Relaxed structures: Gd5V2O12

One point defect at a time was put into Gd5V2O12: O vacancy (site 6 of 6); Gd interstitial. The perfect cell has 38 atoms. Its lattice was held, and the atoms relaxed.

Gd5V2O12 (C2), spin-polarized, relaxed in PBEsol:
{"group": "C2", "cell": {"a": 12.203, "b": 5.763, "c": 7.347, "beta": 107.51}, "sites": [["Gd", "2a", 0, 0.0017, 0], ["Gd", "4c", 0.1895, 0.5009, 0.3319], ["Gd", "4c", 0.1922, 0.502, 0.8567], ["O", "4c", 0.0001, 0.5019, 0.3251], ["O", "4c", 0.001, 0.9996, 0.6838], ["O", "4c", 0.1543, 0.7508, 0.0779], ["O", "4c", 0.1544, 0.2517, 0.0776], ["O", "4c", 0.1565, 0.743, 0.5771], ["O", "4c", 0.1572, 0.2547, 0.5772], ["V", "2b", 0, 0.2566, 0.5], ["V", "2b", 0, 0.7935, 0.5]]}

A neutral O vacancy (site 6 of 6) in Gd5V2O12 (C2), 38-atom cell, spin-polarized, relaxed in PBEsol:
37
Lattice="6.1014 -2.8813 -0.0042 3.8954 2.8813 7.0033 -2.206 -5.7626 7.0075" pbc="T T T"
Gd 1.526 -2.889 2.345
O 5.551 -2.782 2.254
O 3.165 -1.392 2.9
O 3.284 -4.258 2.972
V 4.822 -1.628 3.409
V 5.025 -4.292 3.522
O 0.702 -1.416 4.08
O 4.622 -5.752 4.726
O 4.643 -0.089 4.697
Gd 2.407 -0.016 4.726
O 4.755 -2.751 4.815
Gd 0.503 -2.857 5.957
Gd 6.485 0.114 6.079
O 8.196 -1.377 6.348
O 2.153 -7.142 6.511
O 2.209 -4.292 6.457
O 2.237 -1.399 6.5
Gd 3.875 -8.557 6.988
Gd 3.913 -2.863 7.003
O -0.506 -4.261 7.478
O 5.644 -4.285 7.512
O 5.593 -1.406 7.584
O 5.567 1.501 7.552
Gd 1.199 -5.671 8.019
Gd 7.344 -2.833 8.015
Gd 5.497 -5.671 9.247
O 3.163 -2.948 9.229
O 3.175 -5.827 9.322
O 3.173 0.036 9.29
O 7.122 -4.217 9.919
O 0.871 -4.362 10.014
V 2.808 -4.265 10.491
V 2.775 -1.616 10.537
O 4.576 -1.394 11.044
O 4.6 -4.487 11.086
Gd 6.202 -2.889 11.662
O 2.401 -2.9 11.797
